Relaxed structures: Pa-3 PtAs2(100) on Fm-3m MgO(100)

1 cell of PtAs2(100) on 4 of MgO(100), with [001] along [011]; the film is strained by −1.3% and −1.3% in the plane and +0.9% along its normal. The learned potential PET-MAD placed the film on the substrate, for up to three pairs of terminations. DFT then relaxed up to 6 Å on each side of the interface, with the rest of the substrate held and the rest of the film rigid, and the same atoms of each slab alone.

The interface (32 As, 36 Mg, 36 O and 16 Pt atoms), relaxed in r2SCAN+rVV10:
120
Lattice="5.9181 0 0 0 5.9181 0 0 0 56" pbc="T T F"
O 1.477 1.479 6.937
O 4.436 1.479 6.937
O 1.477 4.438 6.937
O 4.436 4.438 6.937
Mg 2.956 0 6.953
Mg 5.915 0 6.953
Mg 2.956 2.959 6.953
Mg 5.915 2.959 6.953
Mg 1.477 1.479 9.041
Mg 4.436 1.479 9.041
Mg 1.477 4.438 9.041
Mg 4.436 4.438 9.041
O 2.956 -0.001 9.06
O 5.915 -0.001 9.06
O 2.956 2.958 9.06
O 5.915 2.958 9.06
Mg 2.957 0 11.135
Mg 5.916 0 11.135
Mg 2.957 2.959 11.135
Mg 5.916 2.959 11.135
O 1.478 1.479 11.153
O 4.437 1.479 11.153
O 1.478 4.438 11.153
O 4.437 4.438 11.153
O 0 0 13.235
O 2.959 0 13.235
Mg 1.48 1.48 13.235
Mg 4.439 1.48 13.235
O 0 2.959 13.235
O 2.959 2.959 13.235
Mg 1.48 4.439 13.235
Mg 4.439 4.439 13.235
Mg 0 0 15.328
Mg 2.959 0 15.328
O 1.48 1.48 15.328
O 4.439 1.48 15.328
Mg 0 2.959 15.328
Mg 2.959 2.959 15.328
O 1.48 4.439 15.328
O 4.439 4.439 15.328
O 0 0 17.42
O 2.959 0 17.42
Mg 1.48 1.48 17.42
Mg 4.439 1.48 17.42
O 0 2.959 17.42
O 2.959 2.959 17.42
Mg 1.48 4.439 17.42
Mg 4.439 4.439 17.42
Mg 0.008 0.001 19.518
Mg 2.966 0.001 19.516
O 1.487 1.48 19.518
O 4.446 1.479 19.518
Mg 0.007 2.958 19.516
Mg 2.967 2.958 19.518
O 1.487 4.438 19.519
O 4.446 4.439 19.519
O 0.017 0.003 21.615
O 2.973 0.003 21.613
Mg 1.495 1.48 21.619
Mg 4.454 1.479 21.619
O 0.014 2.956 21.613
O 2.976 2.956 21.615
Mg 1.495 4.437 21.616
Mg 4.454 4.44 21.616
Mg 0.023 0.004 23.718
Mg 2.981 0.001 23.695
O 1.503 1.48 23.746
O 4.462 1.479 23.746
Mg 0.022 2.958 23.695
Mg 2.982 2.956 23.718
O 1.505 4.43 23.714
O 4.464 4.447 23.714
As 3.328 3.689 26.595
As 0.369 5.19 26.595
Pt 5.5 3.004 27.452
Pt 2.541 5.875 27.451
As 4.831 0.672 27.936
As 1.872 2.288 27.937
As 4.666 3.644 29.618
As 1.708 5.234 29.617
Pt 5.374 0.011 30.309
Pt 2.413 2.95 30.311
As 3.101 0.685 31.022
As 0.14 2.275 31.024
As 3.087 3.64 32.622
As 0.136 5.243 32.618
Pt 5.369 2.956 33.337
Pt 2.411 5.916 33.336
As 4.685 0.668 34.05
As 1.736 2.272 34.052
As 4.686 3.63 35.645
As 1.733 5.231 35.645
Pt 2.411 2.956 36.362
Pt 5.369 5.916 36.361
As 3.084 0.68 37.076
As 0.136 2.286 37.079
As 3.087 3.64 38.673
As 0.136 5.243 38.669
Pt 5.369 2.956 39.387
Pt 2.411 5.916 39.387
As 4.685 0.668 40.101
As 1.736 2.272 40.102
As 4.686 3.63 41.696
As 1.733 5.231 41.696
Pt 2.411 2.956 42.412
Pt 5.369 5.916 42.412
As 3.084 0.68 43.126
As 0.136 2.286 43.129
As 3.096 3.653 44.726
As 0.138 5.227 44.722
Pt 5.357 2.968 45.432
Pt 2.397 5.915 45.433
As 4.669 0.686 46.107
As 1.71 2.276 46.111
As 4.709 3.641 47.835
As 1.746 5.242 47.833
Pt 5.369 0.058 48.324
Pt 2.414 2.908 48.326
As 3.188 0.743 49.151
As 0.232 2.222 49.152

The strained slab of Pa-3 PtAs2(100) alone (32 As and 16 Pt atoms), relaxed in r2SCAN+rVV10:
48
Lattice="5.9181 0 0 0 5.9181 0 0 0 35.84" pbc="T T F"
As 3.46 3.689 6.633
As 0.502 5.189 6.632
Pt 5.624 3.01 7.504
Pt 2.665 5.869 7.503
As 4.961 0.668 7.98
As 2.002 2.292 7.981
As 4.797 3.644 9.666
As 1.837 5.233 9.664
Pt 5.503 0.01 10.355
Pt 2.543 2.95 10.356
As 3.231 0.686 11.069
As 0.271 2.274 11.072
As 3.224 3.639 12.669
As 0.273 5.242 12.665
Pt 5.506 2.955 13.383
Pt 2.548 5.915 13.383
As 4.822 0.668 14.097
As 1.873 2.272 14.098
As 4.822 3.63 15.692
As 1.87 5.23 15.692
Pt 2.547 2.955 16.408
Pt 5.505 5.915 16.408
As 3.22 0.679 17.122
As 0.273 2.285 17.125
As 3.224 3.639 18.719
As 0.273 5.242 18.716
Pt 5.506 2.955 19.434
Pt 2.548 5.915 19.433
As 4.822 0.668 20.148
As 1.873 2.272 20.149
As 4.822 3.63 21.742
As 1.87 5.23 21.742
Pt 2.547 2.955 22.459
Pt 5.505 5.915 22.459
As 3.22 0.679 23.173
As 0.273 2.285 23.176
As 3.233 3.653 24.772
As 0.275 5.226 24.769
Pt 5.494 2.967 25.479
Pt 2.534 5.914 25.479
As 4.805 0.685 26.153
As 1.847 2.275 26.157
As 4.845 3.64 27.881
As 1.883 5.241 27.879
Pt 5.505 0.057 28.37
Pt 2.55 2.907 28.373
As 3.325 0.742 29.198
As 0.369 2.221 29.198
